Relaxed point defects in BiNb3O9 (P21/m)

Each is one defect in a periodic cell, named by the atoms that it adds and removes. Nearby atoms may have rearranged, and its site needn't be the most stable one. Unless it was free, the lattice is the bulk crystal's, which may come from another functional.

Bi in place of one O atom (Bi9Nb24O71, charge +3), loosely relaxed in r2SCAN:
104
Lattice="-0.3113 7.5318 8.2512 0.3113 7.5318 -8.2512 -10.7604 7.5318 0.0007" pbc="T T T"
O -8.778 14.571 -7.285
O -0.552 8.035 -6.487
O -5.991 10.847 -6.505
Nb -2.33 7.504 -5.793
Nb -2.332 11.375 -5.796
Nb -7.726 15.057 -5.834
O -2.866 9.428 -5.722
Nb -7.686 11.466 -5.701
O -7.011 13.231 -5.435
Bi -5.034 9.425 -4.681
Bi -10.405 16.967 -4.56
O -3.8 7.231 -4.407
O -9.217 11.627 -4.396
O -3.797 11.617 -4.413
O -9.181 14.771 -4.408
O -1.302 7.852 -3.855
O -6.713 10.969 -3.886
O -1.297 10.99 -3.862
O -6.661 15.398 -3.889
Bi -0.092 5.64 -3.636
Bi -5.351 13.206 -3.58
O -8.887 9.427 -2.822
O -3.484 9.425 -2.836
O -8.829 16.956 -2.729
O -7.613 13.158 -2.578
Nb -8.11 15.065 -2.572
O -2.231 5.667 -2.514
Nb -2.753 7.626 -2.479
Nb -2.725 11.236 -2.484
O -2.234 13.177 -2.514
Nb -8.148 11.237 -2.447
O -4.521 7.054 -1.784
O -4.52 11.75 -1.789
O -4.512 14.573 -1.78
O -9.908 11.785 -1.735
O -9.896 14.646 -1.698
O -9.895 19.268 -1.698
O -7.079 18.47 -1.055
O -1.674 3.289 -0.97
O -7.083 7.989 -0.979
O -1.676 8.063 -1.006
O -7.094 10.838 -0.989
O -1.664 10.78 -1.007
O -7.075 15.432 -1.04
O -10.087 9.422 -0.173
O -4.792 9.38 -0.184
O -4.89 16.926 -0.172
Nb -5.335 11.116 -0.058
Nb -0.177 7.299 -0.012
Nb -5.428 7.361 -0.003
Nb -10.741 7.63 0.008
Nb -10.737 11.216 0.016
Nb -0.168 11.545 -0.004
Nb -5.399 14.85 0.023
Nb -5.3 18.701 -0.035
O -5.991 5.629 0.158
O -0.713 5.563 0.189
O -5.991 13.132 0.161
O -0.708 13.278 0.195
Bi -8.559 16.946 0.197
O -3.683 4.212 0.961
O -3.69 7.086 0.969
O -3.698 11.739 0.954
O -9.085 11.802 0.964
O -3.681 14.619 0.972
O -9.143 14.738 0.993
O -9.129 19.163 0.989
O -6.273 8.006 1.736
O -0.904 8.014 1.717
O -6.269 10.802 1.737
O -0.903 10.833 1.718
O -6.307 15.5 1.737
O -0.865 3.281 1.763
Nb -8.016 11.328 2.411
Nb -2.679 11.382 2.446
Nb -2.676 7.495 2.456
O -8.605 9.423 2.508
O -8.676 16.955 2.542
O -3.16 9.428 2.564
Nb -8.02 14.917 2.558
O -1.929 5.661 2.81
O -7.321 13.151 2.811
O -1.931 13.194 2.808
Bi -5.326 9.426 3.62
Bi -10.716 16.968 3.598
O -9.489 11.601 3.835
O -4.116 11.62 3.844
O -4.116 7.229 3.853
O -9.535 14.752 3.858
O -1.597 7.803 4.417
O -6.969 10.988 4.357
O -1.592 11.041 4.405
O -7.029 15.416 4.366
Bi -0.407 5.71 4.621
Bi -5.662 13.159 4.667
O -3.75 9.427 5.439
Nb -8.432 11.33 5.677
O -7.929 13.23 5.668
Nb -3.039 7.619 5.806
Nb -3.005 11.246 5.794
Nb -8.448 15.161 5.808
O -4.821 11.766 6.463
O -10.218 14.598 6.516
O -1.993 8.014 7.286

Bi in place of one O atom (Bi9Nb24O71, charge +5), loosely relaxed in r2SCAN:
104
Lattice="-0.3113 7.5318 8.2512 0.3113 7.5318 -8.2512 -10.7604 7.5318 0.0007" pbc="T T T"
O -8.806 14.526 -7.256
O -6.209 10.769 -6.712
O -0.555 8.03 -6.464
Nb -2.345 7.46 -5.758
Nb -2.348 11.311 -5.762
Nb -7.696 15.043 -5.847
O -2.86 9.397 -5.712
Nb -7.799 11.493 -5.629
O -6.979 13.202 -5.47
Bi -5.101 9.41 -4.668
Bi -10.431 16.922 -4.58
O -3.809 7.214 -4.403
O -9.272 11.621 -4.372
O -3.817 11.589 -4.401
O -9.176 14.76 -4.405
O -6.705 10.973 -3.904
O -6.666 15.374 -3.92
O -1.304 7.834 -3.85
O -1.311 10.982 -3.849
Bi -0.152 5.626 -3.628
Bi -5.356 13.194 -3.601
O -8.857 9.402 -2.841
O -3.503 9.405 -2.843
O -8.815 16.936 -2.708
O -7.62 13.136 -2.591
Nb -8.146 15.029 -2.599
O -2.237 5.655 -2.511
Nb -2.737 7.602 -2.451
O -2.23 13.162 -2.521
Nb -8.158 11.204 -2.408
Nb -2.764 11.195 -2.447
O -4.525 7.08 -1.789
O -4.521 11.782 -1.784
O -4.481 14.582 -1.819
O -9.893 11.76 -1.687
O -9.868 14.657 -1.64
O -9.873 19.213 -1.639
O -7.016 15.442 -1.107
O -7.009 18.438 -1.106
O -1.668 3.267 -0.967
O -7.1 7.995 -0.984
O -1.632 8.029 -1
O -7.086 10.844 -0.97
O -1.647 10.795 -0.998
O -4.779 9.456 -0.195
O -4.894 16.951 -0.155
Nb -5.337 7.726 -0.056
O -10.051 9.408 -0.14
Nb -5.215 15.143 -0.097
Nb -5.342 4.017 -0.038
Nb -0.166 7.192 0.03
Nb -10.743 7.644 0.044
Nb -10.747 11.171 0.036
Nb -5.424 11.466 0.002
Nb -0.176 11.625 0.025
O -0.791 5.522 0.204
O -5.979 5.705 0.156
O -5.968 13.208 0.161
O -0.796 13.297 0.201
Bi -7.971 16.945 0.3
O -3.694 7.087 0.937
O -3.708 4.211 1.006
O -3.682 11.747 0.961
O -9.124 11.824 0.999
O -3.691 14.595 0.996
O -9.169 14.805 1.004
O -9.176 19.089 1.006
O -6.52 15.607 1.549
O -6.273 8.038 1.726
O -0.896 8 1.698
O -6.275 10.816 1.724
O -0.894 10.811 1.699
O -0.867 3.249 1.786
Nb -2.691 7.448 2.431
Nb -8.028 11.287 2.409
O -8.627 9.403 2.478
Nb -2.685 11.332 2.45
O -3.137 9.401 2.561
Nb -8.081 14.849 2.613
O -8.6 16.947 2.579
O -1.924 5.632 2.811
O -7.297 13.135 2.784
O -1.912 13.168 2.822
Bi -5.329 9.405 3.639
Bi -10.72 16.926 3.558
O -4.099 7.214 3.834
O -4.102 11.596 3.848
O -9.495 11.586 3.85
O -9.573 14.727 3.869
O -6.986 10.96 4.332
O -7.011 15.366 4.343
O -1.567 7.79 4.396
O -1.58 11.022 4.418
Bi -0.465 5.62 4.602
Bi -5.669 13.164 4.657
O -3.748 9.403 5.444
Nb -8.458 11.292 5.647
O -7.931 13.198 5.665
Nb -2.965 7.596 5.767
Nb -3.006 11.201 5.789
Nb -8.482 15.113 5.837
O -4.805 11.801 6.454
O -10.209 14.579 6.563
O -1.971 8.024 7.277

Bi in place of one O atom (Bi9Nb24O71, charge +4, atomic moments summing to 0.7 μB), loosely relaxed in r2SCAN:
104
Lattice="-0.3113 7.5318 8.2512 0.3113 7.5318 -8.2512 -10.7604 7.5318 0.0007" pbc="T T T"
O -8.8 14.558 -7.275
O -0.557 8.042 -6.484
O -6.038 10.825 -6.545
Nb -2.337 7.508 -5.785
Nb -2.336 11.376 -5.787
Nb -7.729 15.061 -5.843
O -2.866 9.429 -5.716
Nb -7.693 11.48 -5.681
O -7.007 13.236 -5.438
Bi -5.049 9.425 -4.688
Bi -10.418 16.969 -4.558
O -3.801 7.234 -4.4
O -9.224 11.622 -4.394
O -3.798 11.615 -4.407
O -9.179 14.774 -4.399
O -1.301 7.848 -3.853
O -6.714 10.974 -3.89
O -1.297 10.993 -3.859
O -6.659 15.407 -3.89
Bi -0.115 5.637 -3.643
Bi -5.338 13.201 -3.578
O -8.88 9.427 -2.83
O -3.474 9.426 -2.829
O -8.831 16.956 -2.71
O -7.607 13.165 -2.571
Nb -8.112 15.062 -2.595
O -2.231 5.662 -2.519
Nb -2.748 7.633 -2.465
Nb -2.718 11.233 -2.47
O -2.236 13.182 -2.516
Nb -8.155 11.239 -2.438
O -4.514 7.051 -1.783
O -4.515 11.752 -1.79
O -4.517 14.581 -1.783
O -9.908 11.783 -1.718
O -9.879 14.655 -1.664
O -9.873 19.254 -1.661
O -1.672 3.275 -0.975
O -7.084 7.987 -0.979
O -1.652 8.041 -0.998
O -7.097 10.84 -0.99
O -1.639 10.798 -1
O -7.096 15.468 -1.025
O -7.098 18.43 -1.037
O -10.064 9.42 -0.166
O -4.792 9.38 -0.189
O -4.883 16.927 -0.174
Nb -5.333 11.116 -0.06
Nb -0.17 7.234 0.004
Nb -5.424 7.358 -0.001
Nb -10.751 7.649 0.009
Nb -10.746 11.193 0.018
Nb -0.161 11.607 0.012
Nb -5.398 14.851 0.019
Nb -5.291 18.703 -0.044
O -5.991 5.626 0.146
O -5.992 13.134 0.148
Bi -8.471 16.949 0.149
O -0.766 5.541 0.193
O -0.763 13.298 0.193
O -3.693 4.211 0.971
O -3.688 7.084 0.97
O -3.697 11.74 0.952
O -9.105 11.812 0.974
O -3.699 14.619 0.985
O -9.137 14.755 0.991
O -9.127 19.146 0.991
O -6.278 8.006 1.73
O -0.885 8.008 1.708
O -6.274 10.801 1.729
O -0.886 10.838 1.709
O -6.354 15.523 1.704
O -0.869 3.271 1.768
Nb -8.017 11.323 2.401
Nb -2.678 11.383 2.441
Nb -2.672 7.5 2.453
O -8.613 9.423 2.502
O -8.631 16.951 2.492
O -3.139 9.429 2.558
Nb -8.033 14.901 2.579
O -1.921 5.661 2.814
O -7.319 13.145 2.81
O -1.924 13.195 2.809
Bi -5.328 9.426 3.614
Bi -10.712 16.972 3.575
O -4.107 7.229 3.85
O -9.484 11.597 3.847
O -4.106 11.62 3.839
O -9.543 14.754 3.863
O -1.588 7.808 4.416
O -6.965 10.978 4.358
O -1.58 11.036 4.402
O -7.031 15.409 4.364
Bi -0.431 5.719 4.62
Bi -5.649 13.166 4.669
O -3.751 9.427 5.43
Nb -8.431 11.337 5.655
O -7.921 13.223 5.677
Nb -3.041 7.625 5.801
Nb -3.001 11.243 5.786
Nb -8.454 15.163 5.819
O -4.822 11.762 6.455
O -10.217 14.599 6.532
O -1.993 8.029 7.282

Bi in place of one Nb atom (Bi9Nb23O72, charge -2), loosely relaxed in r2SCAN:
104
Lattice="-0.3113 7.5318 8.2512 0.3113 7.5318 -8.2512 -10.7604 7.5318 0.0007" pbc="T T T"
O -8.523 14.446 -7.248
O -5.929 10.847 -6.474
O -0.597 8.106 -6.237
Nb -2.359 11.345 -5.796
Nb -7.724 11.373 -5.781
Nb -7.712 15.011 -5.758
Nb -2.344 7.478 -5.728
O -2.938 9.422 -5.715
O -6.963 13.167 -5.389
Bi -5.024 9.429 -4.634
Bi -10.421 16.903 -4.579
O -3.805 7.242 -4.377
O -9.176 11.619 -4.414
O -3.815 11.607 -4.409
O -9.172 14.766 -4.377
O -1.316 10.966 -3.877
O -1.301 7.845 -3.758
O -6.672 10.995 -3.824
O -6.621 15.363 -3.795
Bi -5.454 13.171 -3.607
Bi -0.037 5.664 -3.548
O -8.81 9.412 -2.844
O -3.477 9.411 -2.801
O -8.753 16.945 -2.785
O -2.241 5.643 -2.533
Nb -2.72 11.232 -2.466
O -7.589 13.176 -2.529
O -2.166 13.174 -2.513
Nb -2.769 7.592 -2.409
Nb -8.142 11.226 -2.447
Nb -8.073 15.12 -2.42
O -4.558 7.06 -1.77
O -4.501 11.748 -1.761
O -9.904 11.837 -1.816
O -9.891 14.624 -1.792
O -4.526 14.588 -1.785
O -9.878 19.281 -1.773
O -1.696 3.346 -0.976
O -7.128 7.976 -0.978
O -1.695 10.745 -1.026
O -7.1 10.88 -0.957
O -1.74 7.962 -0.929
O -7.062 15.483 -0.923
O -7.089 18.393 -0.943
O -4.864 9.412 -0.169
O -9.976 9.639 -0.221
O -4.833 16.948 -0.166
O -10.211 16.907 -0.146
Nb -5.382 3.769 0
Bi -10.758 7.54 -0.001
Nb -5.454 7.542 0
Nb -10.748 11.292 0.015
Nb -5.383 11.3 0
Nb -0.016 11.311 -0.014
Nb -10.758 15.067 -0.001
Nb -5.305 15.058 -0.001
O -0.548 5.684 0.143
O -5.929 5.646 0.166
O -0.784 12.962 0.216
O -5.898 13.182 0.169
O -3.672 4.2 0.944
O -3.698 7.109 0.922
O -9.02 14.629 0.929
O -3.662 11.713 0.957
O -9.066 11.849 1.027
O -3.634 14.618 0.977
O -9.066 19.247 0.976
O -0.884 3.312 1.773
O -6.234 8.005 1.785
O -0.87 7.968 1.791
O -6.261 10.844 1.761
O -0.858 10.758 1.813
O -6.202 15.533 1.77
Nb -2.688 7.47 2.421
Nb -2.621 11.365 2.448
Nb -7.992 15.001 2.409
O -8.596 9.418 2.512
O -3.172 9.415 2.529
Nb -8.042 11.36 2.467
O -8.52 16.949 2.531
O -2.008 5.646 2.785
O -7.284 13.182 2.802
O -1.952 13.18 2.841
Bi -10.722 16.93 3.548
Bi -5.308 9.42 3.606
O -4.14 7.23 3.795
O -4.091 11.599 3.823
O -9.461 14.745 3.757
O -9.447 11.625 3.877
O -1.588 7.827 4.376
O -6.947 10.984 4.409
O -1.585 10.974 4.414
O -6.956 15.35 4.376
Bi -0.341 5.69 4.581
Bi -5.739 13.165 4.635
O -3.797 9.425 5.388
O -7.825 13.171 5.714
Nb -8.416 15.114 5.727
Nb -3.048 7.582 5.757
Nb -8.402 11.247 5.797
Nb -3.038 11.22 5.78
O -10.164 14.489 6.236
O -4.832 11.746 6.474
O -2.237 8.148 7.246

Bi in place of one Nb atom (Bi9Nb23O72, charge -1, atomic moments summing to 0.9 μB), loosely relaxed in r2SCAN:
104
Lattice="-0.3113 7.5318 8.2512 0.3113 7.5318 -8.2512 -10.7604 7.5318 0.0007" pbc="T T T"
O -8.596 14.489 -7.257
O -5.932 10.845 -6.473
O -0.568 8.064 -6.297
Nb -2.354 11.349 -5.792
Nb -7.725 11.368 -5.783
Nb -7.714 15.011 -5.76
Nb -2.353 7.469 -5.747
O -2.907 9.418 -5.713
O -6.981 13.173 -5.407
Bi -5.021 9.433 -4.642
Bi -10.413 16.905 -4.597
O -3.799 7.232 -4.391
O -9.177 11.614 -4.413
O -3.811 11.605 -4.409
O -9.175 14.764 -4.381
O -1.305 10.972 -3.866
O -1.29 7.843 -3.788
O -6.663 10.995 -3.831
O -6.636 15.366 -3.813
Bi -0.039 5.655 -3.566
Bi -5.451 13.165 -3.61
O -8.812 9.414 -2.839
O -3.463 9.411 -2.808
O -8.781 16.944 -2.795
O -2.233 5.644 -2.537
Nb -8.132 11.229 -2.452
Nb -2.724 11.232 -2.467
O -7.592 13.179 -2.536
O -2.184 13.177 -2.524
Nb -2.756 7.591 -2.427
Nb -8.085 15.119 -2.433
O -4.543 7.066 -1.774
O -9.899 11.807 -1.797
O -4.507 11.751 -1.767
O -9.893 14.615 -1.782
O -4.522 14.597 -1.782
O -9.882 19.279 -1.766
O -1.697 3.34 -0.973
O -7.122 7.973 -0.97
O -1.702 10.791 -0.999
O -7.099 10.875 -0.959
O -7.087 18.391 -0.953
O -1.727 7.965 -0.942
O -7.072 15.489 -0.935
O -4.859 9.414 -0.167
O -10.039 9.559 -0.198
O -10.213 16.923 -0.151
O -4.833 16.949 -0.159
Nb -5.384 3.777 0.001
Bi -10.759 7.538 0
Nb -5.426 7.547 0.001
Nb -10.759 11.303 0.016
Nb -5.385 11.308 0.002
Nb -0.006 11.3 -0.014
Nb -10.759 15.067 -0.001
Nb -5.328 15.07 -0.004
O -0.548 5.67 0.149
O -5.928 5.649 0.158
O -0.718 13.041 0.196
O -5.903 13.184 0.167
O -3.69 7.103 0.934
O -9.033 14.627 0.941
O -3.674 4.201 0.954
O -3.663 11.717 0.959
O -9.059 11.803 1.001
O -3.639 14.619 0.969
O -9.065 19.251 0.973
O -0.88 3.313 1.767
O -6.24 7.997 1.781
O -0.868 7.977 1.781
O -6.255 10.842 1.767
O -0.863 10.787 1.796
O -6.218 15.527 1.773
Nb -2.676 7.47 2.432
Nb -8.005 15.001 2.425
O -8.577 9.414 2.524
O -3.169 9.412 2.535
Nb -8.038 11.359 2.467
Nb -2.631 11.361 2.452
O -8.528 16.947 2.536
O -1.98 5.647 2.795
O -7.297 13.18 2.809
O -1.95 13.177 2.836
Bi -5.31 9.425 3.609
Bi -10.723 16.937 3.566
O -4.125 7.225 3.812
O -4.099 11.597 3.83
O -9.471 14.748 3.787
O -9.456 11.619 3.866
O -1.585 7.828 4.38
O -6.95 10.986 4.41
O -1.585 10.977 4.412
O -6.962 15.359 4.389
Bi -0.349 5.686 4.597
Bi -5.739 13.159 4.642
O -3.781 9.419 5.406
O -7.855 13.173 5.712
Nb -8.408 15.121 5.746
Nb -3.047 7.58 5.758
Nb -8.408 11.241 5.794
Nb -3.036 11.223 5.783
O -10.193 14.529 6.297
O -4.829 11.748 6.474
O -2.165 8.103 7.255

O in place of one Nb atom (Bi8Nb23O73, charge +2, atomic moments summing to 0.9 μB), loosely relaxed in r2SCAN:
104
Lattice="-0.3114 7.5325 8.2529 0.3114 7.5325 -8.2529 -10.7586 7.5325 0.0009" pbc="T T T"
O -8.701 14.634 -7.333
O -0.54 7.992 -6.46
O -5.926 10.803 -6.466
Nb -7.675 11.37 -5.767
Nb -2.332 11.386 -5.786
Nb -7.769 15.032 -5.76
Nb -2.318 7.525 -5.739
O -2.859 9.411 -5.734
O -6.975 13.208 -5.375
Bi -10.423 16.94 -4.764
Bi -5.049 9.526 -4.638
O -9.244 14.767 -4.561
O -3.808 7.22 -4.427
O -9.127 11.623 -4.363
O -3.826 11.607 -4.413
O -6.359 15.53 -4.019
O -1.309 7.822 -3.873
O -6.651 10.923 -3.861
O -1.315 10.974 -3.877
Bi -5.458 13.391 -3.617
Bi 0.114 5.85 -3.549
O -3.461 9.427 -2.829
O -8.826 9.467 -2.804
O -2.267 5.633 -2.582
O -8.621 16.784 -2.591
Nb -2.697 11.251 -2.477
O -7.324 13.146 -2.512
O -2.228 13.2 -2.543
Nb -2.796 7.618 -2.436
Nb -8.013 11.384 -2.422
O -7.944 15.711 -2.168
O -4.544 7.018 -1.821
O -4.505 11.726 -1.759
O -10.106 14.595 -1.798
O -4.571 14.559 -1.796
O -9.851 19.244 -1.766
O -9.804 11.834 -1.702
O -1.657 3.311 -0.996
O -7.052 7.959 -1.02
O -1.68 10.864 -0.988
O -7.383 15.846 -1.039
O -1.801 7.979 -0.939
O -7.097 10.786 -0.899
O -7.106 18.455 -0.922
O -4.965 16.826 -0.251
O -4.769 9.341 -0.213
O -10.203 9.421 -0.156
Nb -10.72 15.187 -0.155
O -10.169 16.965 -0.199
Nb -5.31 11.073 -0.09
Nb -5.321 18.637 -0.052
Nb -0.014 3.943 0.013
Nb -10.662 7.657 -0.046
Nb -0.028 11.425 0.033
Nb -5.464 7.325 0.062
O -0.57 13.184 0.149
Nb -5.296 14.774 0.095
O -5.982 5.574 0.178
O -0.624 5.653 0.243
O -6.031 13.102 0.177
O -3.666 7.026 0.917
O -9.107 14.618 0.937
O -3.68 4.133 0.959
O -9.059 11.71 1.023
O -3.716 11.697 0.981
O -3.656 14.524 0.972
O -9.083 19.27 1.027
O -6.24 7.99 1.702
O -6.319 15.466 1.655
O -0.85 3.278 1.806
O -0.954 8.081 1.765
O -0.91 10.795 1.763
O -6.181 10.702 1.894
Nb -2.635 7.474 2.379
Nb -8.083 15.01 2.413
O -8.588 9.405 2.518
Nb -7.976 11.355 2.479
Nb -2.637 11.408 2.455
O -8.566 16.945 2.533
O -3.409 9.378 2.556
O -1.965 5.662 2.827
O -7.346 13.172 2.827
O -2.024 13.166 2.814
Bi -5.291 9.521 3.625
Bi -10.693 17.024 3.62
O -4.187 11.52 3.833
O -9.504 14.753 3.843
O -4.104 7.222 3.856
O -9.376 11.501 3.928
O -1.602 7.833 4.421
O -6.908 10.861 4.43
O -1.672 10.884 4.359
O -6.966 15.362 4.37
Bi -5.694 13.276 4.634
Bi -0.375 5.771 4.655
O -3.887 9.404 5.382
O -7.841 13.214 5.719
Nb -8.415 15.27 5.74
Nb -3.053 7.62 5.792
Nb -2.991 11.283 5.785
Nb -8.371 11.418 5.835
O -10.204 14.594 6.445
O -4.806 11.708 6.504
O -2.025 7.976 7.276
